Relaxed structures from a DFT study of pyrrole adsorbed on Si(100)-(2×1), with one OH and one H on each dimer, and every OH on the same side of the row

They can include metastable forms and reference structures, such as a clean host or a free molecule. Learned potentials proposed many of the starting structures, and made any amorphous part.

A slab (C4H29NO4Si56), relaxed in r2SCAN+rVV10 with the first 32 atoms held:
94
Lattice="10.8715 0 0 0 10.8715 0 0 0 32" pbc="T T F"
H 0.806 0.806 5.006
H 6.239 0.804 5
H 1.912 1.912 5.006
H 7.35 1.914 5
H 3.524 3.524 5.006
H 8.957 3.522 5
H 4.63 4.63 5.006
H 10.068 4.632 5
H 0.804 6.239 5
H 6.242 6.242 5.006
H 7.348 7.348 5.006
H 1.914 7.35 5
H 3.522 8.957 5
H 8.959 8.959 5.006
H 4.632 10.068 5
H 10.066 10.066 5.006
Si 0 0 5.928
Si 5.436 0 5.928
Si 2.718 2.718 5.928
Si 8.154 2.718 5.928
Si 0 5.436 5.928
Si 5.436 5.436 5.928
Si 2.718 8.154 5.928
Si 8.154 8.154 5.928
Si 4.077 1.359 7.287
Si 9.513 1.359 7.287
Si 1.359 4.077 7.287
Si 6.795 4.077 7.287
Si 4.077 6.795 7.287
Si 9.513 6.795 7.287
Si 1.359 9.513 7.287
Si 6.795 9.513 7.287
Si 8.132 0.026 8.643
Si 5.461 2.709 8.644
Si 10.846 2.74 8.644
Si 8.165 5.41 8.645
Si 2.697 5.461 8.646
Si 0.032 8.137 8.641
Si 5.411 8.174 8.645
Si 2.734 10.841 8.642
Si 1.348 1.346 9.916
Si 4.088 4.095 9.93
Si 6.774 6.779 9.93
Si 9.527 9.524 9.913
Si 6.799 1.373 10.076
Si 9.503 4.074 10.078
Si 1.369 6.804 10.083
Si 4.067 9.501 10.082
Si 2.747 2.684 11.199
Si 8.193 8.118 11.192
Si 10.862 0.008 11.27
Si 5.411 5.456 11.304
Si 5.433 0.004 11.445
Si 8.152 2.721 11.498
Si 0.003 5.434 11.451
Si 2.726 8.145 11.515
Si 1.443 3.98 12.628
Si 6.888 9.426 12.61
Si 4.015 1.417 12.72
Si 9.456 6.854 12.721
Si 1.29 9.588 12.738
Si 9.574 1.302 12.782
Si 6.72 4.15 12.753
Si 4.121 6.731 12.852
Si 2.216 0.514 13.941
Si 0.528 2.255 13.945
Si 7.658 5.952 13.945
Si 5.991 7.711 13.935
Si 10.367 8.653 13.937
Si 8.618 10.325 13.914
Si 4.928 3.205 13.952
Si 3.154 4.854 13.975
H 2.594 0.152 15.342
H 5.29 2.805 15.347
H 10.71 8.289 15.346
H 8.035 5.608 15.351
O 7.932 10.564 15.427
O 0.145 2.787 15.468
O 2.419 4.992 15.455
O 5.726 8.355 15.463
H 6.324 9.091 15.669
H 0.714 3.511 15.769
H 8.459 0.161 16.081
H 2.981 5.016 16.25
H 5.801 5.252 16.853
H 4.824 7.532 16.859
C 4.894 5.498 17.382
N 4.42 6.779 17.408
C 4.043 4.718 18.142
C 3.283 6.838 18.158
H 4.156 3.663 18.332
H 2.744 7.763 18.279
C 3.022 5.572 18.636
H 2.193 5.291 19.265

A slab (C4H29NO4Si56), relaxed in r2SCAN+rVV10 with the first 32 atoms held:
94
Lattice="10.8715 0 0 0 10.8715 0 0 0 32" pbc="T T F"
H 0.806 0.806 5.006
H 6.239 0.804 5
H 1.912 1.912 5.006
H 7.35 1.914 5
H 3.524 3.524 5.006
H 8.957 3.522 5
H 4.63 4.63 5.006
H 10.068 4.632 5
H 0.804 6.239 5
H 6.242 6.242 5.006
H 7.348 7.348 5.006
H 1.914 7.35 5
H 3.522 8.957 5
H 8.959 8.959 5.006
H 4.632 10.068 5
H 10.066 10.066 5.006
Si 0 0 5.928
Si 5.436 0 5.928
Si 2.718 2.718 5.928
Si 8.154 2.718 5.928
Si 0 5.436 5.928
Si 5.436 5.436 5.928
Si 2.718 8.154 5.928
Si 8.154 8.154 5.928
Si 4.077 1.359 7.287
Si 9.513 1.359 7.287
Si 1.359 4.077 7.287
Si 6.795 4.077 7.287
Si 4.077 6.795 7.287
Si 9.513 6.795 7.287
Si 1.359 9.513 7.287
Si 6.795 9.513 7.287
Si 8.129 0.022 8.643
Si 5.447 2.692 8.645
Si 10.851 2.743 8.646
Si 8.186 5.418 8.641
Si 2.694 5.455 8.645
Si 0.017 8.122 8.643
Si 5.414 8.18 8.643
Si 2.743 10.862 8.645
Si 1.37 1.377 9.931
Si 4.056 4.061 9.93
Si 6.809 6.806 9.913
Si 9.502 9.499 9.916
Si 6.786 1.355 10.078
Si 9.523 4.086 10.083
Si 1.349 6.782 10.082
Si 4.082 9.525 10.076
Si 5.474 5.401 11.192
Si 0.028 10.838 11.199
Si 2.694 2.737 11.305
Si 8.145 8.161 11.269
Si 2.716 8.156 11.445
Si 5.435 0.002 11.498
Si 8.158 2.716 11.452
Si 0.009 5.425 11.516
Si 9.598 1.262 12.631
Si 4.169 6.707 12.612
Si 6.74 4.136 12.718
Si 9.444 6.869 12.738
Si 1.298 9.569 12.717
Si 4.003 1.431 12.752
Si 6.856 9.454 12.782
Si 1.405 4.01 12.855
Si 4.943 3.233 13.943
Si 3.274 4.991 13.939
Si 7.649 5.934 13.937
Si 5.901 7.607 13.914
Si 10.37 8.666 13.94
Si 8.682 10.407 13.944
Si 2.213 0.481 13.951
Si 0.441 2.132 13.98
H 2.579 0.071 15.341
H 5.328 2.889 15.346
H 7.991 5.569 15.345
H 10.749 8.306 15.341
O 5.218 7.848 15.428
O 8.299 0.066 15.468
O 10.58 2.271 15.462
O 3.01 5.63 15.469
H 3.602 6.37 15.672
H 8.868 0.788 15.771
H 5.745 8.32 16.079
H 0.273 2.27 16.254
H 3.212 2.503 16.71
H 2.175 4.747 16.893
C 2.322 2.69 17.288
N 1.816 3.953 17.414
C 1.523 1.839 18.028
H 1.67 0.777 18.144
C 0.708 3.931 18.21
H 0.151 4.831 18.41
C 0.5 2.631 18.615
H 10.577 2.288 19.256

A slab (C4H29NO4Si56), relaxed in r2SCAN+rVV10 with the first 32 atoms held:
94
Lattice="10.8715 0 0 0 10.8715 0 0 0 32" pbc="T T F"
H 0.806 0.806 5.006
H 6.239 0.804 5
H 1.912 1.912 5.006
H 7.35 1.914 5
H 3.524 3.524 5.006
H 8.957 3.522 5
H 4.63 4.63 5.006
H 10.068 4.632 5
H 0.804 6.239 5
H 6.242 6.242 5.006
H 7.348 7.348 5.006
H 1.914 7.35 5
H 3.522 8.957 5
H 8.959 8.959 5.006
H 4.632 10.068 5
H 10.066 10.066 5.006
Si 0 0 5.928
Si 5.436 0 5.928
Si 2.718 2.718 5.928
Si 8.154 2.718 5.928
Si 0 5.436 5.928
Si 5.436 5.436 5.928
Si 2.718 8.154 5.928
Si 8.154 8.154 5.928
Si 4.077 1.359 7.287
Si 9.513 1.359 7.287
Si 1.359 4.077 7.287
Si 6.795 4.077 7.287
Si 4.077 6.795 7.287
Si 9.513 6.795 7.287
Si 1.359 9.513 7.287
Si 6.795 9.513 7.287
Si 8.132 0.026 8.643
Si 5.461 2.709 8.644
Si 10.846 2.74 8.644
Si 8.165 5.41 8.645
Si 2.697 5.461 8.646
Si 0.033 8.137 8.641
Si 5.411 8.174 8.645
Si 2.734 10.84 8.642
Si 1.348 1.346 9.916
Si 4.088 4.095 9.93
Si 6.774 6.779 9.929
Si 9.528 9.524 9.913
Si 6.799 1.373 10.075
Si 9.503 4.074 10.078
Si 1.369 6.804 10.083
Si 4.067 9.501 10.082
Si 2.747 2.684 11.199
Si 8.194 8.118 11.192
Si 10.862 0.008 11.27
Si 5.411 5.456 11.304
Si 5.434 0.005 11.445
Si 8.152 2.721 11.498
Si 0.003 5.434 11.451
Si 2.726 8.145 11.515
Si 1.443 3.98 12.629
Si 6.889 9.427 12.608
Si 4.016 1.417 12.72
Si 9.457 6.854 12.72
Si 1.29 9.588 12.738
Si 9.574 1.302 12.782
Si 6.72 4.15 12.753
Si 4.122 6.731 12.853
Si 2.216 0.514 13.941
Si 0.528 2.255 13.945
Si 7.658 5.952 13.945
Si 5.992 7.712 13.934
Si 10.367 8.653 13.937
Si 8.618 10.325 13.913
Si 4.929 3.204 13.952
Si 3.155 4.854 13.976
H 2.594 0.152 15.342
H 5.29 2.803 15.346
H 10.709 8.289 15.346
H 8.036 5.609 15.351
O 7.931 10.563 15.426
O 0.146 2.788 15.468
O 2.42 4.993 15.456
O 5.731 8.357 15.462
H 6.327 9.094 15.665
H 0.716 3.511 15.769
H 8.458 0.159 16.081
H 2.982 5.017 16.251
H 5.81 5.229 16.845
H 4.853 7.519 16.857
C 4.907 5.482 17.378
N 4.444 6.767 17.406
C 4.051 4.709 18.138
C 3.31 6.835 18.159
H 4.154 3.652 18.327
H 2.781 7.765 18.283
C 3.039 5.572 18.637
H 2.208 5.298 19.267

A slab (C4H29NO4Si56), relaxed in r2SCAN+rVV10 with the first 32 atoms held:
94
Lattice="10.8715 0 0 0 10.8715 0 0 0 32" pbc="T T F"
H 0.806 0.806 5.006
H 6.239 0.804 5
H 1.912 1.912 5.006
H 7.35 1.914 5
H 3.524 3.524 5.006
H 8.957 3.522 5
H 4.63 4.63 5.006
H 10.068 4.632 5
H 0.804 6.239 5
H 6.242 6.242 5.006
H 7.348 7.348 5.006
H 1.914 7.35 5
H 3.522 8.957 5
H 8.959 8.959 5.006
H 4.632 10.068 5
H 10.066 10.066 5.006
Si 0 0 5.928
Si 5.436 0 5.928
Si 2.718 2.718 5.928
Si 8.154 2.718 5.928
Si 0 5.436 5.928
Si 5.436 5.436 5.928
Si 2.718 8.154 5.928
Si 8.154 8.154 5.928
Si 4.077 1.359 7.287
Si 9.513 1.359 7.287
Si 1.359 4.077 7.287
Si 6.795 4.077 7.287
Si 4.077 6.795 7.287
Si 9.513 6.795 7.287
Si 1.359 9.513 7.287
Si 6.795 9.513 7.287
Si 8.134 0.025 8.646
Si 5.469 2.7 8.641
Si 10.848 2.737 8.645
Si 8.171 5.404 8.643
Si 2.696 5.462 8.643
Si 0.026 8.144 8.645
Si 5.411 8.175 8.643
Si 2.729 10.845 8.645
Si 1.339 1.343 9.93
Si 4.092 4.088 9.913
Si 6.784 6.782 9.915
Si 9.524 9.53 9.931
Si 6.806 1.368 10.083
Si 9.503 4.064 10.082
Si 1.364 6.807 10.075
Si 4.069 9.509 10.078
Si 2.757 2.683 11.192
Si 8.182 8.12 11.199
Si 10.848 0.019 11.305
Si 5.428 5.443 11.269
Si 10.87 5.438 11.444
Si 8.164 2.706 11.516
Si 2.718 8.156 11.498
Si 5.442 10.869 11.452
Si 1.453 3.99 12.611
Si 6.881 9.416 12.632
Si 4.023 1.418 12.717
Si 6.727 4.151 12.738
Si 9.452 6.85 12.716
Si 4.14 6.736 12.782
Si 1.286 9.584 12.752
Si 9.559 1.292 12.855
Si 2.227 0.514 13.942
Si 0.558 2.273 13.937
Si 4.932 3.216 13.936
Si 3.184 4.889 13.913
Si 7.654 5.948 13.94
Si 5.965 7.689 13.945
Si 10.368 8.633 13.951
Si 8.596 10.285 13.981
H 2.613 0.172 15.345
H 5.274 2.851 15.345
H 8.033 5.588 15.341
H 10.735 8.22 15.339
O 2.5 5.13 15.427
O 0.297 2.913 15.468
O 5.581 8.219 15.469
O 7.864 10.426 15.462
H 0.888 3.654 15.67
H 6.151 8.941 15.771
H 3.026 5.601 16.08
H 8.427 10.424 16.256
H 0.529 10.618 16.696
H 10.376 1.998 16.885
C 10.511 10.809 17.275
N 10.014 1.204 17.404
C 9.706 9.962 18.011
H 9.846 8.899 18.124
C 8.906 1.188 18.199
H 8.355 2.091 18.401
C 8.689 10.759 18.6
H 7.891 10.42 19.24

A slab (C4H29NO4Si56), relaxed in r2SCAN+rVV10 with the first 32 atoms held:
94
Lattice="10.8715 0 0 0 10.8715 0 0 0 32" pbc="T T F"
H 0.806 0.806 5.006
H 6.239 0.804 5
H 1.912 1.912 5.006
H 7.35 1.914 5
H 3.524 3.524 5.006
H 8.957 3.522 5
H 4.63 4.63 5.006
H 10.068 4.632 5
H 0.804 6.239 5
H 6.242 6.242 5.006
H 7.348 7.348 5.006
H 1.914 7.35 5
H 3.522 8.957 5
H 8.959 8.959 5.006
H 4.632 10.068 5
H 10.066 10.066 5.006
Si 0 0 5.928
Si 5.436 0 5.928
Si 2.718 2.718 5.928
Si 8.154 2.718 5.928
Si 0 5.436 5.928
Si 5.436 5.436 5.928
Si 2.718 8.154 5.928
Si 8.154 8.154 5.928
Si 4.077 1.359 7.287
Si 9.513 1.359 7.287
Si 1.359 4.077 7.287
Si 6.795 4.077 7.287
Si 4.077 6.795 7.287
Si 9.513 6.795 7.287
Si 1.359 9.513 7.287
Si 6.795 9.513 7.287
Si 8.129 0.021 8.646
Si 5.459 2.692 8.644
Si 10.855 2.728 8.642
Si 8.168 5.43 8.643
Si 2.693 5.46 8.641
Si 0.021 8.132 8.645
Si 5.426 8.174 8.645
Si 2.734 10.854 8.644
Si 1.348 1.342 9.945
Si 4.073 4.076 9.914
Si 9.507 9.508 9.927
Si 9.509 4.077 10.043
Si 6.81 6.817 9.955
Si 6.791 1.35 10.084
Si 1.361 6.8 10.078
Si 4.087 9.52 10.059
Si 2.729 2.703 11.24
Si 5.435 5.433 11.231
Si 8.183 8.173 11.301
Si 10.856 10.838 11.272
Si 8.16 2.731 11.443
Si 10.863 5.418 11.442
Si 2.741 8.167 11.455
Si 5.433 10.854 11.486
Si 9.575 1.308 12.701
Si 4.016 1.425 12.736
Si 1.428 4.009 12.697
Si 6.723 4.142 12.698
Si 4.143 6.724 12.714
Si 9.459 6.821 12.732
Si 1.326 9.581 12.729
Si 6.848 9.432 12.771
Si 2.214 0.523 13.948
Si 0.492 2.235 13.929
Si 4.925 3.238 13.919
Si 3.21 4.93 13.923
Si 7.653 5.903 13.944
Si 5.926 7.609 13.971
Si 0.008 8.154 14.042
Si 8.185 10.868 14.079
O 7.058 1.037 14.739
H 0.969 7.187 14.665
H 7.394 1.849 15.131
H 5.248 2.951 15.349
H 7.973 5.415 15.319
H 2.563 0.161 15.357
O 10.854 2.663 15.461
O 2.723 5.28 15.483
O 5.395 7.961 15.509
C 10.008 8.904 15.575
C 9.155 10.198 15.596
H 9.797 0.181 15.848
H 0.567 3.271 15.924
H 3.259 5.939 15.936
H 6.009 8.517 16.011
N 9.068 7.893 16.119
H 10.816 9.062 16.311
H 9.496 7.057 16.491
C 8.177 9.894 16.709
C 8.189 8.577 16.958
H 7.512 10.617 17.154
H 7.584 8.019 17.661
